Relaxed structures from a DFT study of these cases:
- a layer of atomic N on the Rh(111) surface; 10.6 N atoms/nm²
- subsurface interstitial N under the Rh(111) surface
- inward diffusion of N at the Rh(111) surface
- outward diffusion of N at the Rh(111) surface
- the transition state for diffusion of N into the Rh(111) surface

They can include metastable forms, forms that only their symmetry keeps from distorting, and reference structures, such as a clean host or a free molecule. Many lattices were held, and may come from another functional. Learned potentials proposed many of the starting structures, and made any amorphous part.

A slab (6 N and 54 Rh atoms), relaxed in rev-vdW-DF2 with the first 18 atoms held:
60
Lattice="8.0755 0 0 -4.0377 6.9936 0 0 0 24.5" pbc="T T F"
Rh 1.346 0.777 5.5
Rh 4.038 0.777 5.5
Rh 6.73 0.777 5.5
Rh 0 3.108 5.5
Rh 2.692 3.108 5.5
Rh 5.384 3.108 5.5
Rh -1.346 5.439 5.5
Rh 1.346 5.439 5.5
Rh 4.038 5.439 5.5
Rh 0 0 7.698
Rh 2.692 0 7.698
Rh 5.384 0 7.698
Rh -1.346 2.331 7.698
Rh 1.346 2.331 7.698
Rh 4.038 2.331 7.698
Rh -2.692 4.662 7.698
Rh 0 4.662 7.698
Rh 2.692 4.662 7.698
Rh -0.002 1.553 9.87
Rh 2.689 1.552 9.874
Rh 5.384 1.554 9.877
Rh -1.348 3.884 9.87
Rh 1.343 3.884 9.874
Rh 4.038 3.885 9.877
Rh -2.694 6.215 9.87
Rh -0.003 6.215 9.874
Rh 2.692 6.217 9.877
Rh 1.344 0.776 12.082
Rh 4.039 0.778 12.062
Rh 6.73 0.777 12.096
Rh -0.002 3.107 12.082
Rh 2.693 3.109 12.062
Rh 5.384 3.109 12.096
Rh -1.348 5.438 12.082
Rh 1.347 5.44 12.062
Rh 4.039 5.44 12.096
Rh 1.337 2.326 14.242
Rh -0.009 4.657 14.242
Rh -1.355 6.988 14.242
Rh 0.005 0.003 14.266
Rh -1.341 2.334 14.266
Rh 4.025 2.324 14.253
Rh -2.687 4.665 14.266
Rh 2.679 4.655 14.253
Rh 1.333 6.986 14.253
Rh 2.722 1.572 16.497
Rh 1.377 3.903 16.497
Rh 0.031 6.234 16.497
Rh 5.393 1.559 16.557
Rh 4.047 3.891 16.557
Rh 2.701 6.222 16.557
Rh 0.005 1.557 16.695
Rh -1.341 3.888 16.695
Rh -2.687 6.219 16.694
N 2.753 0.035 17.67
N 6.714 0.768 17.744
N 1.407 2.366 17.671
N 5.368 3.099 17.744
N 0.061 4.698 17.671
N 4.022 5.431 17.744

A slab (6 N and 54 Rh atoms), relaxed in rev-vdW-DF2 with the first 18 atoms held:
60
Lattice="8.0755 0 0 -4.0377 6.9936 0 0 0 24.5" pbc="T T F"
Rh 1.346 0.777 5.5
Rh 4.038 0.777 5.5
Rh 6.73 0.777 5.5
Rh 0 3.108 5.5
Rh 2.692 3.108 5.5
Rh 5.384 3.108 5.5
Rh -1.346 5.439 5.5
Rh 1.346 5.439 5.5
Rh 4.038 5.439 5.5
Rh 0 0 7.698
Rh 2.692 0 7.698
Rh 5.384 0 7.698
Rh -1.346 2.331 7.698
Rh 1.346 2.331 7.698
Rh 4.038 2.331 7.698
Rh -2.692 4.662 7.698
Rh 0 4.662 7.698
Rh 2.692 4.662 7.698
Rh 0 1.554 9.87
Rh 2.692 1.556 9.873
Rh 5.383 1.556 9.873
Rh -1.346 3.884 9.878
Rh 1.346 3.884 9.878
Rh 4.038 3.887 9.875
Rh -2.692 6.217 9.874
Rh 0 6.219 9.874
Rh 2.692 6.217 9.874
Rh 1.35 0.781 12.076
Rh 4.038 0.778 12.088
Rh 6.725 0.781 12.076
Rh 0 3.105 12.087
Rh 2.693 3.109 12.095
Rh 5.383 3.109 12.095
Rh -1.35 5.439 12.061
Rh 1.35 5.439 12.061
Rh 4.038 5.431 12.09
Rh 0 4.672 14.231
Rh 4.038 6.991 14.218
Rh 2.703 0 14.251
Rh 5.373 0 14.25
Rh 1.346 2.326 14.269
Rh 4.038 2.323 14.262
Rh 6.729 2.327 14.269
Rh -2.689 4.681 14.273
Rh 2.689 4.681 14.273
Rh 0 1.567 16.472
Rh -2.701 6.222 16.52
Rh 2.701 6.222 16.52
Rh -1.38 3.854 16.564
Rh 1.379 3.854 16.563
Rh 4.037 3.9 16.613
Rh 0 6.181 16.593
Rh 2.703 1.561 16.661
Rh 5.372 1.561 16.661
N 0 0.122 17.614
N 0 4.516 17.664
N -1.399 6.992 17.707
N 1.399 6.993 17.707
N 2.674 3.116 17.751
N 5.401 3.117 17.751

A slab (6 N and 54 Rh atoms), relaxed in rev-vdW-DF2 with the first 18 atoms held:
60
Lattice="8.0755 0 0 -4.0377 6.9936 0 0 0 24.5" pbc="T T F"
Rh 1.346 0.777 5.5
Rh 4.038 0.777 5.5
Rh 6.73 0.777 5.5
Rh 0 3.108 5.5
Rh 2.692 3.108 5.5
Rh 5.384 3.108 5.5
Rh -1.346 5.439 5.5
Rh 1.346 5.439 5.5
Rh 4.038 5.439 5.5
Rh 0 0 7.698
Rh 2.692 0 7.698
Rh 5.384 0 7.698
Rh -1.346 2.331 7.698
Rh 1.346 2.331 7.698
Rh 4.038 2.331 7.698
Rh -2.692 4.662 7.698
Rh 0 4.662 7.698
Rh 2.692 4.662 7.698
Rh 0.004 1.553 9.868
Rh 2.691 1.555 9.872
Rh 5.387 1.556 9.878
Rh -1.345 3.885 9.873
Rh 1.347 3.881 9.874
Rh 4.036 3.886 9.875
Rh -2.693 6.218 9.872
Rh -0.003 6.215 9.875
Rh 2.694 6.216 9.874
Rh 1.344 0.773 12.079
Rh 4.039 0.78 12.06
Rh 6.729 0.772 12.087
Rh -0.004 3.113 12.076
Rh 2.701 3.11 12.095
Rh 5.378 3.106 12.092
Rh -1.342 5.438 12.084
Rh 1.353 5.438 12.057
Rh 4.037 5.439 12.097
Rh 2.684 0 14.242
Rh 5.374 0.003 14.239
Rh -1.337 2.328 14.241
Rh 1.356 2.323 14.223
Rh 4.026 2.325 14.297
Rh -2.689 4.668 14.26
Rh -0.007 4.663 14.261
Rh 2.692 4.65 14.268
Rh -4.025 6.991 14.269
Rh 5.403 1.534 16.517
Rh -0.032 1.555 16.464
Rh -1.35 3.874 16.519
Rh 1.318 3.93 16.467
Rh 0.065 6.193 16.461
Rh 2.653 6.241 16.519
Rh 2.678 1.558 16.572
Rh 4.058 3.88 16.673
Rh -2.703 6.208 16.681
N 1.219 2.409 17.564
N -1.209 6.93 17.62
N 5.514 3.021 17.682
N 3.916 5.515 17.708
N -0.542 3.344 20.345
N -0.569 2.238 20.456

A slab (6 N and 54 Rh atoms), relaxed in rev-vdW-DF2 with the first 18 atoms held:
60
Lattice="8.0755 0 0 -4.0377 6.9936 0 0 0 24.5" pbc="T T F"
Rh 1.346 0.777 5.5
Rh 4.038 0.777 5.5
Rh 6.73 0.777 5.5
Rh 0 3.108 5.5
Rh 2.692 3.108 5.5
Rh 5.384 3.108 5.5
Rh -1.346 5.439 5.5
Rh 1.346 5.439 5.5
Rh 4.038 5.439 5.5
Rh 0 0 7.698
Rh 2.692 0 7.698
Rh 5.384 0 7.698
Rh -1.346 2.331 7.698
Rh 1.346 2.331 7.698
Rh 4.038 2.331 7.698
Rh -2.692 4.662 7.698
Rh 0 4.662 7.698
Rh 2.692 4.662 7.698
Rh 2.693 6.215 9.841
Rh 0 1.552 9.874
Rh 2.693 1.553 9.875
Rh 5.385 1.553 9.882
Rh -1.348 3.884 9.877
Rh 1.347 3.884 9.878
Rh 4.034 3.886 9.876
Rh -2.694 6.215 9.876
Rh -0.001 6.213 9.884
Rh 1.34 0.769 12.084
Rh 4.034 0.785 12.081
Rh 6.727 0.768 12.065
Rh -0.005 3.107 12.069
Rh 2.699 3.115 12.107
Rh 5.38 3.111 12.075
Rh -1.348 5.439 12.084
Rh 1.356 5.438 12.056
Rh 4.032 5.44 12.068
Rh 0.001 0.007 14.244
Rh 1.373 2.321 14.247
Rh 2.689 0.018 14.277
Rh 4.01 2.318 14.307
Rh 6.722 2.255 14.285
Rh 0.078 4.705 14.29
Rh 2.69 4.654 14.287
Rh 5.288 4.718 14.331
Rh 1.327 6.991 14.255
N -1.348 3.898 15.253
Rh 0.052 1.538 16.526
Rh 2.74 1.54 16.544
Rh 5.462 1.488 16.55
Rh 2.743 6.261 16.465
Rh 1.414 3.898 16.626
Rh 0.118 6.232 16.641
Rh 4.093 3.861 16.824
Rh -2.653 6.191 16.81
Rh -1.276 3.852 17.183
N 2.781 0.038 17.75
N 1.319 2.253 17.661
N 3.894 5.537 17.759
N 5.317 2.81 17.874
N 0.246 4.759 17.897

A slab (6 N and 54 Rh atoms), relaxed in rev-vdW-DF2 with the first 18 atoms held:
60
Lattice="8.0755 0 0 -4.0377 6.9936 0 0 0 24.5" pbc="T T F"
Rh 1.346 0.777 5.5
Rh 4.038 0.777 5.5
Rh 6.73 0.777 5.5
Rh 0 3.108 5.5
Rh 2.692 3.108 5.5
Rh 5.384 3.108 5.5
Rh -1.346 5.439 5.5
Rh 1.346 5.439 5.5
Rh 4.038 5.439 5.5
Rh 0 0 7.698
Rh 2.692 0 7.698
Rh 5.384 0 7.698
Rh -1.346 2.331 7.698
Rh 1.346 2.331 7.698
Rh 4.038 2.331 7.698
Rh -2.692 4.662 7.698
Rh 0 4.662 7.698
Rh 2.692 4.662 7.698
Rh 0.003 1.556 9.866
Rh 2.689 1.555 9.873
Rh 5.379 1.56 9.874
Rh -1.348 3.886 9.874
Rh 1.345 3.882 9.873
Rh 4.039 3.886 9.881
Rh -2.692 6.214 9.874
Rh -0.003 6.215 9.882
Rh 2.694 6.21 9.874
Rh 6.731 0.778 12.035
Rh 1.346 0.778 12.075
Rh 4.036 0.785 12.066
Rh 0 3.108 12.075
Rh 2.701 3.113 12.092
Rh 5.385 3.11 12.096
Rh -1.347 5.439 12.097
Rh 1.352 5.434 12.066
Rh 4.04 5.44 12.096
Rh 1.363 2.341 14.239
Rh -1.344 2.405 14.25
Rh -3.972 6.957 14.25
Rh 1.274 6.952 14.231
Rh 4.002 2.345 14.288
Rh 2.686 4.625 14.288
Rh -2.686 4.666 14.309
Rh -0.007 4.658 14.278
Rh -1.353 6.989 14.278
N 6.679 0.748 15.368
Rh 0.058 1.588 16.637
Rh 2.719 1.578 16.559
Rh 5.344 1.596 16.624
Rh 1.38 3.897 16.559
Rh 0.025 6.231 16.554
Rh 2.708 6.162 16.624
Rh 4.07 3.904 16.725
Rh -1.327 3.889 16.774
Rh -2.679 6.231 16.774
N 2.767 0.048 17.733
N 1.371 2.346 17.725
N 0.079 4.704 17.733
N 5.421 3.019 17.836
N 3.979 5.516 17.836

A slab (6 N and 54 Rh atoms), relaxed in rev-vdW-DF2 with the first 18 atoms held:
60
Lattice="8.0755 0 0 -4.0377 6.9936 0 0 0 24.5" pbc="T T F"
Rh 1.346 0.777 5.5
Rh 4.038 0.777 5.5
Rh 6.73 0.777 5.5
Rh 0 3.108 5.5
Rh 2.692 3.108 5.5
Rh 5.384 3.108 5.5
Rh -1.346 5.439 5.5
Rh 1.346 5.439 5.5
Rh 4.038 5.439 5.5
Rh 0 0 7.698
Rh 2.692 0 7.698
Rh 5.384 0 7.698
Rh -1.346 2.331 7.698
Rh 1.346 2.331 7.698
Rh 4.038 2.331 7.698
Rh -2.692 4.662 7.698
Rh 0 4.662 7.698
Rh 2.692 4.662 7.698
Rh 0.002 1.555 9.871
Rh 2.693 1.557 9.875
Rh 5.382 1.556 9.88
Rh -1.345 3.883 9.872
Rh 1.349 3.885 9.875
Rh 4.034 3.883 9.87
Rh -2.693 6.218 9.872
Rh 0.001 6.217 9.878
Rh 2.692 6.214 9.88
Rh -1.349 5.437 12.05
Rh 1.339 0.766 12.079
Rh 4.03 0.778 12.075
Rh 6.718 0.77 12.067
Rh -0.013 3.108 12.079
Rh 2.7 3.113 12.101
Rh 5.383 3.107 12.067
Rh 1.343 5.432 12.075
Rh 4.037 5.439 12.067
Rh 8.053 0.016 14.241
Rh 1.354 2.335 14.234
Rh 6.732 2.304 14.241
Rh 2.683 0.048 14.29
Rh 5.389 0.003 14.272
Rh 4.041 2.325 14.305
Rh 0.037 4.63 14.291
Rh 5.3 4.614 14.29
Rh 2.689 4.668 14.305
N -1.402 5.406 15.384
Rh 0.089 1.605 16.46
Rh 5.525 1.59 16.497
Rh 2.793 6.321 16.497
Rh 2.801 1.622 16.6
Rh 1.459 3.946 16.6
Rh 4.167 3.96 16.811
Rh 0.191 6.327 16.781
Rh -1.211 3.969 16.993
Rh -2.551 6.291 16.991
N 1.308 2.31 17.644
N 5.474 2.927 17.802
N 3.927 5.609 17.801
N 2.899 0.209 17.903
N 0.285 4.737 17.904

A slab (6 N and 54 Rh atoms), relaxed in rev-vdW-DF2 with the first 18 atoms held:
60
Lattice="8.0755 0 0 -4.0377 6.9936 0 0 0 24.5" pbc="T T F"
Rh 1.346 0.777 5.5
Rh 4.038 0.777 5.5
Rh 6.73 0.777 5.5
Rh 0 3.108 5.5
Rh 2.692 3.108 5.5
Rh 5.384 3.108 5.5
Rh -1.346 5.439 5.5
Rh 1.346 5.439 5.5
Rh 4.038 5.439 5.5
Rh 0 0 7.698
Rh 2.692 0 7.698
Rh 5.384 0 7.698
Rh -1.346 2.331 7.698
Rh 1.346 2.331 7.698
Rh 4.038 2.331 7.698
Rh -2.692 4.662 7.698
Rh 0 4.662 7.698
Rh 2.692 4.662 7.698
Rh 0.012 1.561 9.877
Rh 2.691 1.557 9.864
Rh 5.387 1.558 9.881
Rh -1.349 3.886 9.875
Rh 1.348 3.884 9.864
Rh 4.038 3.886 9.873
Rh -2.693 6.214 9.875
Rh -0.002 6.215 9.879
Rh 2.697 6.218 9.881
Rh 1.34 0.773 12.071
Rh 4.025 0.776 12.058
Rh 6.728 0.776 12.081
Rh -0.007 3.106 12.071
Rh 2.688 3.106 12.081
Rh 5.382 3.111 12.094
Rh -1.349 5.438 12.111
Rh 1.339 5.429 12.058
Rh 4.039 5.436 12.094
Rh 1.361 2.34 14.239
Rh 1.3 6.967 14.18
Rh 0.026 0.004 14.256
Rh 4.004 2.342 14.26
Rh -1.33 2.352 14.256
Rh -0.017 4.638 14.281
Rh 2.684 4.627 14.26
Rh -2.683 4.667 14.313
Rh -1.375 6.991 14.281
N 1.093 6.847 16.059
Rh -0.004 1.552 16.429
Rh 5.381 1.68 16.514
Rh 2.8 6.151 16.514
Rh 2.707 1.519 16.577
Rh 1.323 3.916 16.577
Rh 4.067 3.902 16.663
Rh -1.348 3.871 16.754
Rh -2.705 6.222 16.754
Rh -0.068 6.177 17.386
N 1.251 2.276 17.576
N 5.369 3.042 17.844
N 3.973 5.459 17.844
N 2.477 0.146 17.977
N 0.02 4.403 17.977

A slab (6 N and 54 Rh atoms), relaxed in rev-vdW-DF2 with the first 18 atoms held:
60
Lattice="8.0755 0 0 -4.0377 6.9936 0 0 0 24.5" pbc="T T F"
Rh 1.346 0.777 5.5
Rh 4.038 0.777 5.5
Rh 6.73 0.777 5.5
Rh 0 3.108 5.5
Rh 2.692 3.108 5.5
Rh 5.384 3.108 5.5
Rh -1.346 5.439 5.5
Rh 1.346 5.439 5.5
Rh 4.038 5.439 5.5
Rh 0 0 7.698
Rh 2.692 0 7.698
Rh 5.384 0 7.698
Rh -1.346 2.331 7.698
Rh 1.346 2.331 7.698
Rh 4.038 2.331 7.698
Rh -2.692 4.662 7.698
Rh 0 4.662 7.698
Rh 2.692 4.662 7.698
Rh -1.345 3.861 9.846
Rh -2.712 6.23 9.846
Rh 0 1.555 9.878
Rh 2.691 1.554 9.892
Rh 5.382 1.558 9.889
Rh 1.346 3.885 9.892
Rh 4.039 3.886 9.892
Rh 0.021 6.229 9.853
Rh 2.694 6.213 9.889
Rh -1.358 5.433 11.876
Rh 1.331 0.775 12.104
Rh 4.032 0.786 12.1
Rh 6.717 0.77 12.105
Rh -0.009 3.097 12.104
Rh 2.699 3.113 12.13
Rh 5.375 3.108 12.113
Rh 1.35 5.43 12.099
Rh 4.033 5.432 12.113
N -1.404 5.407 13.727
Rh 8.047 0.011 14.28
Rh 1.359 2.339 14.271
Rh 4.034 2.332 14.341
Rh 6.724 2.301 14.28
Rh 2.69 4.659 14.341
Rh 1.332 6.986 14.289
Rh 2.66 0.135 14.475
Rh 0.101 4.568 14.475
Rh 5.258 4.59 14.623
Rh 0.075 1.598 16.508
Rh 5.492 1.558 16.521
Rh 2.75 6.309 16.521
Rh 2.773 1.607 16.703
Rh 1.432 3.929 16.703
Rh 0.118 6.285 16.717
Rh -1.275 3.903 16.97
Rh 4.105 3.925 17.023
Rh -2.642 6.269 16.97
N 1.277 2.292 17.735
N 2.821 0.083 17.888
N 5.458 2.867 17.867
N 0.136 4.733 17.888
N 3.865 5.625 17.868

A slab (6 N and 54 Rh atoms), relaxed in rev-vdW-DF2 with the first 18 atoms held:
60
Lattice="8.0755 0 0 -4.0377 6.9936 0 0 0 24.5" pbc="T T F"
Rh 1.346 0.777 5.5
Rh 4.038 0.777 5.5
Rh 6.73 0.777 5.5
Rh 0 3.108 5.5
Rh 2.692 3.108 5.5
Rh 5.384 3.108 5.5
Rh -1.346 5.439 5.5
Rh 1.346 5.439 5.5
Rh 4.038 5.439 5.5
Rh 0 0 7.698
Rh 2.692 0 7.698
Rh 5.384 0 7.698
Rh -1.346 2.331 7.698
Rh 1.346 2.331 7.698
Rh 4.038 2.331 7.698
Rh -2.692 4.662 7.698
Rh 0 4.662 7.698
Rh 2.692 4.662 7.698
Rh 5.383 1.542 9.871
Rh 0 1.554 9.882
Rh 2.693 1.554 9.883
Rh -1.342 3.882 9.857
Rh 1.347 3.886 9.883
Rh 4.031 3.882 9.856
Rh -2.693 6.221 9.858
Rh 0.008 6.221 9.871
Rh 2.681 6.222 9.872
Rh 1.343 0.794 12.112
Rh 4.032 0.783 12.091
Rh 6.725 0.775 12.096
Rh 5.384 3.036 12.082
Rh 0.013 3.097 12.112
Rh 2.677 3.1 12.127
Rh 1.348 5.431 12.091
Rh -1.28 5.477 12.091
Rh 3.975 5.475 12.082
N 5.382 4.661 13.088
Rh 0.005 0.008 14.313
Rh 2.678 -0.001 14.334
Rh -1.337 2.332 14.313
Rh 1.354 2.336 14.266
Rh 4.028 2.323 14.342
Rh -0.008 4.65 14.334
Rh 2.68 4.658 14.342
Rh 1.312 6.974 14.283
Rh 5.377 4.658 14.949
Rh 0.046 1.581 16.507
Rh 5.455 1.555 16.505
Rh 2.729 6.278 16.506
Rh 2.741 1.58 16.595
Rh 1.393 3.916 16.595
Rh 0.061 6.252 16.605
Rh -1.307 3.859 17.113
Rh -2.695 6.263 17.112
Rh 4.083 3.911 17.22
N 1.3 2.305 17.674
N 2.849 0.1 17.838
N 0.165 4.749 17.838
N 5.42 2.76 17.953
N 3.754 5.645 17.953

A slab (6 N and 54 Rh atoms), relaxed in rev-vdW-DF2 with the first 18 atoms held:
60
Lattice="8.0755 0 0 -4.0377 6.9936 0 0 0 24.5" pbc="T T F"
Rh 1.346 0.777 5.5
Rh 4.038 0.777 5.5
Rh 6.73 0.777 5.5
Rh 0 3.108 5.5
Rh 2.692 3.108 5.5
Rh 5.384 3.108 5.5
Rh -1.346 5.439 5.5
Rh 1.346 5.439 5.5
Rh 4.038 5.439 5.5
Rh 0 0 7.698
Rh 2.692 0 7.698
Rh 5.384 0 7.698
Rh -1.346 2.331 7.698
Rh 1.346 2.331 7.698
Rh 4.038 2.331 7.698
Rh -2.692 4.662 7.698
Rh 0 4.662 7.698
Rh 2.692 4.662 7.698
Rh 2.693 6.215 9.845
Rh 0.003 1.553 9.87
Rh 2.687 1.556 9.868
Rh 5.378 1.557 9.877
Rh -1.349 3.884 9.878
Rh 1.348 3.879 9.87
Rh 4.034 3.881 9.875
Rh -2.691 6.22 9.873
Rh -0.006 6.219 9.875
Rh 1.288 5.397 12.043
Rh 1.371 0.789 12.081
Rh 4.009 0.795 12.068
Rh 6.73 0.842 12.051
Rh -0.001 3.104 12.1
Rh 2.699 3.079 12.099
Rh 5.382 3.106 12.12
Rh -1.344 5.442 12.111
Rh 4.104 5.399 12.058
N 2.708 6.204 13.256
Rh 1.342 2.336 14.254
Rh 4.035 2.335 14.309
Rh -1.343 2.37 14.319
Rh -0.043 4.643 14.318
Rh -1.355 6.97 14.284
Rh 0.069 0.033 14.398
Rh 5.301 0.027 14.357
Rh -2.653 4.645 14.353
Rh 2.698 4.579 14.413
Rh -0.007 1.574 16.543
Rh 5.415 1.542 16.551
Rh 2.689 1.584 16.567
Rh 1.337 3.906 16.61
Rh 0.025 6.263 16.605
Rh 2.661 6.294 16.664
Rh -1.371 3.891 16.803
Rh 4.026 3.925 16.762
Rh -2.719 6.239 16.793
N 1.249 2.3 17.687
N 2.726 0.061 17.752
N 5.356 2.95 17.786
N 0.023 4.71 17.769
N 3.897 5.539 17.839

A slab (6 N and 54 Rh atoms), relaxed in rev-vdW-DF2 with the first 18 atoms held:
60
Lattice="8.0755 0 0 -4.0377 6.9936 0 0 0 24.5" pbc="T T F"
Rh 1.346 0.777 5.5
Rh 4.038 0.777 5.5
Rh 6.73 0.777 5.5
Rh 0 3.108 5.5
Rh 2.692 3.108 5.5
Rh 5.384 3.108 5.5
Rh -1.346 5.439 5.5
Rh 1.346 5.439 5.5
Rh 4.038 5.439 5.5
Rh 0 0 7.698
Rh 2.692 0 7.698
Rh 5.384 0 7.698
Rh -1.346 2.331 7.698
Rh 1.346 2.331 7.698
Rh 4.038 2.331 7.698
Rh -2.692 4.662 7.698
Rh 0 4.662 7.698
Rh 2.692 4.662 7.698
Rh 0 1.554 9.868
Rh 2.689 1.564 9.873
Rh 5.378 1.558 9.878
Rh -1.349 3.887 9.87
Rh 1.343 3.887 9.869
Rh 4.038 3.89 9.875
Rh -2.69 6.217 9.874
Rh -0.003 6.218 9.884
Rh 2.695 6.212 9.879
Rh 1.346 0.77 12.073
Rh 4.039 0.78 12.073
Rh 6.734 0.778 12.051
Rh -0.002 3.107 12.067
Rh 2.7 3.113 12.077
Rh 5.381 3.111 12.089
Rh -1.348 5.44 12.093
Rh 1.353 5.437 12.071
Rh 4.041 5.445 12.106
Rh 1.357 2.338 14.212
Rh -1.341 2.38 14.217
Rh 4.006 2.331 14.267
Rh -0.012 4.643 14.263
Rh 2.695 4.608 14.3
Rh 5.389 4.649 14.303
Rh 1.309 6.944 14.256
Rh -1.359 6.977 14.267
Rh 4.056 6.952 14.305
N 6.684 0.295 15.66
Rh 0.005 1.602 16.491
Rh 2.682 1.577 16.527
Rh 5.361 1.563 16.508
Rh 1.344 3.892 16.551
Rh -0.018 6.242 16.556
Rh -1.358 3.895 16.718
Rh 4.048 3.861 16.726
Rh -2.778 6.222 16.784
Rh 2.591 6.147 17.18
N 2.698 0.047 17.694
N 1.287 2.32 17.669
N 0.025 4.7 17.72
N 5.423 2.951 17.775
N 4.086 5.367 17.969

A slab (6 N and 54 Rh atoms), relaxed in rev-vdW-DF2 with the first 18 atoms held:
60
Lattice="8.0755 0 0 -4.0377 6.9936 0 0 0 24.5" pbc="T T F"
Rh 1.346 0.777 5.5
Rh 4.038 0.777 5.5
Rh 6.73 0.777 5.5
Rh 0 3.108 5.5
Rh 2.692 3.108 5.5
Rh 5.384 3.108 5.5
Rh -1.346 5.439 5.5
Rh 1.346 5.439 5.5
Rh 4.038 5.439 5.5
Rh 0 0 7.698
Rh 2.692 0 7.698
Rh 5.384 0 7.698
Rh -1.346 2.331 7.698
Rh 1.346 2.331 7.698
Rh 4.038 2.331 7.698
Rh -2.692 4.662 7.698
Rh 0 4.662 7.698
Rh 2.692 4.662 7.698
Rh -0.003 1.553 9.866
Rh 2.691 1.553 9.893
Rh 5.385 1.555 9.875
Rh -1.348 3.884 9.872
Rh 1.345 3.885 9.874
Rh 4.039 3.886 9.876
Rh -2.694 6.214 9.866
Rh 0 6.216 9.873
Rh 2.695 6.218 9.883
Rh 1.342 0.775 12.059
Rh 4.047 0.775 12.069
Rh 6.736 0.777 12.093
Rh -0.001 3.108 12.082
Rh 2.694 3.117 12.071
Rh 5.382 3.108 12.1
Rh -1.347 5.439 12.082
Rh 1.345 5.439 12.065
Rh 4.041 5.446 12.093
Rh 1.328 2.319 14.236
Rh -1.366 6.984 14.235
Rh 5.386 0 14.262
Rh -1.345 2.335 14.26
Rh 4.014 2.317 14.275
Rh -2.691 4.663 14.26
Rh -0.008 4.658 14.25
Rh 2.693 4.665 14.261
Rh 4.025 6.987 14.3
Rh 1.409 3.89 16.441
Rh 0.034 6.265 16.443
Rh 2.698 1.555 16.466
Rh -0.054 1.473 16.616
Rh 5.412 1.555 16.553
Rh 4.06 3.903 16.555
Rh -2.79 6.207 16.615
Rh -1.262 3.93 16.806
N 6.657 0.627 17.63
N 1.332 2.325 17.592
N 3.878 5.443 17.642
N -1.361 6.979 17.589
N 5.38 3.099 17.701
N 0.284 4.823 17.736
Rh 2.112 5.877 18.043

A slab (6 N and 54 Rh atoms), relaxed in rev-vdW-DF2 with the first 18 atoms held:
60
Lattice="8.0755 0 0 -4.0377 6.9936 0 0 0 24.5" pbc="T T F"
Rh 1.346 0.777 5.5
Rh 4.038 0.777 5.5
Rh 6.73 0.777 5.5
Rh 0 3.108 5.5
Rh 2.692 3.108 5.5
Rh 5.384 3.108 5.5
Rh -1.346 5.439 5.5
Rh 1.346 5.439 5.5
Rh 4.038 5.439 5.5
Rh 0 0 7.698
Rh 2.692 0 7.698
Rh 5.384 0 7.698
Rh -1.346 2.331 7.698
Rh 1.346 2.331 7.698
Rh 4.038 2.331 7.698
Rh -2.692 4.662 7.698
Rh 0 4.662 7.698
Rh 2.692 4.662 7.698
Rh 2.692 1.524 9.844
Rh 1.319 3.9 9.844
Rh 4.067 3.902 9.846
Rh 0.001 1.555 9.889
Rh 5.383 1.558 9.899
Rh -1.346 3.884 9.883
Rh -2.693 6.217 9.883
Rh 0.001 6.217 9.887
Rh 2.695 6.213 9.899
Rh 2.697 3.111 11.849
Rh 1.346 0.763 12.105
Rh 4.041 0.777 12.101
Rh 6.732 0.778 12.116
Rh -0.012 3.115 12.105
Rh 5.391 3.11 12.129
Rh -1.346 5.439 12.116
Rh 1.347 5.443 12.101
Rh 4.043 5.445 12.128
N 2.721 3.125 13.695
Rh 0.005 0.001 14.328
Rh -1.342 2.334 14.328
Rh -2.655 4.684 14.338
Rh -0.02 4.675 14.3
Rh -1.345 6.97 14.3
Rh 1.34 6.99 14.312
Rh 1.219 2.258 14.404
Rh 4.167 2.265 14.505
Rh 2.699 4.807 14.505
Rh 0.001 1.555 16.634
Rh 0.046 6.243 16.594
Rh 5.439 1.507 16.674
Rh 2.695 1.555 16.68
Rh 1.349 3.888 16.68
Rh 2.679 6.288 16.674
Rh -1.363 3.872 16.762
Rh -2.712 6.208 16.762
Rh 4.047 3.891 16.884
N 1.25 2.276 17.792
N 0.009 4.693 17.773
N -1.314 6.986 17.773
N 5.423 2.95 17.866
N 3.92 5.553 17.866

A slab (6 N and 54 Rh atoms), relaxed in rev-vdW-DF2 with the first 18 atoms held:
60
Lattice="8.0755 0 0 -4.0377 6.9936 0 0 0 24.5" pbc="T T F"
Rh 1.346 0.777 5.5
Rh 4.038 0.777 5.5
Rh 6.73 0.777 5.5
Rh 0 3.108 5.5
Rh 2.692 3.108 5.5
Rh 5.384 3.108 5.5
Rh -1.346 5.439 5.5
Rh 1.346 5.439 5.5
Rh 4.038 5.439 5.5
Rh 0 0 7.698
Rh 2.692 0 7.698
Rh 5.384 0 7.698
Rh -1.346 2.331 7.698
Rh 1.346 2.331 7.698
Rh 4.038 2.331 7.698
Rh -2.692 4.662 7.698
Rh 0 4.662 7.698
Rh 2.692 4.662 7.698
Rh -0.002 1.553 9.871
Rh 2.689 1.551 9.872
Rh 5.385 1.556 9.879
Rh -1.346 3.884 9.876
Rh 1.342 3.884 9.872
Rh 4.04 3.886 9.871
Rh -2.693 6.217 9.876
Rh -0.003 6.215 9.875
Rh 2.694 6.216 9.879
Rh 2.697 3.111 12.042
Rh 1.343 0.776 12.084
Rh 4.031 0.779 12.065
Rh 6.728 0.776 12.087
Rh -0.002 3.106 12.084
Rh 5.384 3.112 12.088
Rh -1.342 5.442 12.081
Rh 1.345 5.433 12.065
Rh 4.041 5.438 12.088
Rh 1.307 2.309 14.232
Rh 0.012 0.001 14.276
Rh -1.339 2.341 14.276
Rh 4.106 2.296 14.264
Rh -2.658 4.682 14.29
Rh -0.029 4.675 14.272
Rh 2.695 4.739 14.264
Rh -1.349 6.962 14.271
Rh 1.333 6.986 14.26
N 2.745 3.139 15.374
Rh -0.104 1.494 16.527
Rh 5.344 1.461 16.552
Rh -0.015 6.208 16.551
Rh 2.591 6.229 16.552
Rh -1.422 3.842 16.734
Rh -2.768 6.172 16.733
Rh 2.579 1.501 16.753
Rh 1.244 3.814 16.754
Rh 4.002 3.865 16.877
N 1.047 2.158 17.794
N 5.382 2.865 17.783
N -0.086 4.695 17.773
N 3.826 5.559 17.783
N -1.362 6.902 17.772
